Relaxed point defects in ScLuPd10Ti4Ni8 (P4/mmm)

Each is one defect in a periodic cell, named by the atoms that it adds and removes. Nearby atoms may have rearranged, and its site needn't be the most stable one. Unless it was free, the lattice is the bulk crystal's, which may come from another functional.

One Ti vacancy (Lu4Ni32Pd40Sc4Ti15, net moment 3.5 μB), relaxed in r2SCAN:
95
Lattice="10.8487 0 0 0 10.8487 0 0 0 11.2085" pbc="T T T"
Pd 2.701 0 0.015
Pd 8.148 0 0.015
Pd 0 2.701 0.015
Lu 2.695 2.695 0.036
Lu 8.154 2.695 0.036
Pd 0 8.148 0.015
Lu 2.695 8.154 0.036
Lu 8.154 8.154 0.036
Sc 0 0 0.061
Pd 4.076 1.352 2.139
Pd 6.772 1.352 2.139
Pd 1.352 4.076 2.139
Pd 4.078 4.078 2.133
Pd 6.77 4.078 2.133
Pd 9.497 4.076 2.139
Pd 1.352 6.772 2.139
Pd 4.078 6.77 2.133
Pd 6.77 6.77 2.133
Pd 9.497 6.772 2.139
Pd 4.076 9.497 2.139
Pd 6.772 9.497 2.139
Pd 1.331 1.331 2.246
Pd 9.518 1.331 2.246
Pd 1.331 9.518 2.246
Pd 9.518 9.518 2.246
Ti 5.424 0 3.944
Ti 2.721 2.721 3.931
Ti 8.128 2.721 3.931
Ti 0 5.424 3.944
Ti 2.721 8.128 3.931
Ti 8.128 8.128 3.931
Ni 2.767 0 4.001
Ni 8.082 0 4.001
Ni 5.424 2.719 3.988
Ni 0 2.767 4.001
Ni 2.719 5.424 3.988
Ti 5.424 5.424 3.953
Ni 8.13 5.424 3.988
Ni 0 8.082 4.001
Ni 5.424 8.13 3.988
Ni 1.356 1.356 5.542
Ni 9.493 1.356 5.542
Ni 1.356 9.493 5.542
Ni 9.493 9.493 5.542
Ni 4.086 1.363 5.611
Ni 6.763 1.363 5.611
Ni 1.363 4.086 5.611
Ni 4.07 4.07 5.616
Ni 6.779 4.07 5.616
Ni 9.485 4.086 5.611
Ni 1.363 6.763 5.611
Ni 4.07 6.779 5.616
Ni 6.779 6.779 5.616
Ni 9.485 6.763 5.611
Ni 4.086 9.485 5.611
Ni 6.763 9.485 5.611
Ti 0 0 7.228
Ni 2.69 0 7.2
Ni 8.158 0 7.2
Ni 0 2.69 7.2
Ti 2.67 2.67 7.239
Ni 5.424 2.709 7.228
Ti 8.179 2.67 7.239
Ni 2.709 5.424 7.228
Ni 8.14 5.424 7.228
Ni 5.424 8.14 7.228
Ni 0 8.158 7.2
Ti 2.67 8.179 7.239
Ti 8.179 8.179 7.239
Ti 5.424 0 7.272
Ti 0 5.424 7.272
Ti 5.424 5.424 7.279
Pd 1.344 1.344 9.072
Pd 4.067 1.349 9.064
Pd 6.782 1.349 9.064
Pd 9.505 1.344 9.072
Pd 1.349 4.067 9.064
Pd 4.067 4.067 9.059
Pd 6.781 4.067 9.059
Pd 9.5 4.067 9.064
Pd 1.349 6.782 9.064
Pd 4.067 6.781 9.059
Pd 6.781 6.781 9.059
Pd 9.5 6.782 9.064
Pd 1.344 9.505 9.072
Pd 4.067 9.5 9.064
Pd 6.782 9.5 9.064
Pd 9.505 9.505 9.072
Sc 5.424 0 11.198
Pd 5.424 2.712 11.197
Sc 0 5.424 11.198
Pd 2.712 5.424 11.197
Sc 5.424 5.424 11.174
Pd 8.137 5.424 11.197
Pd 5.424 8.137 11.197
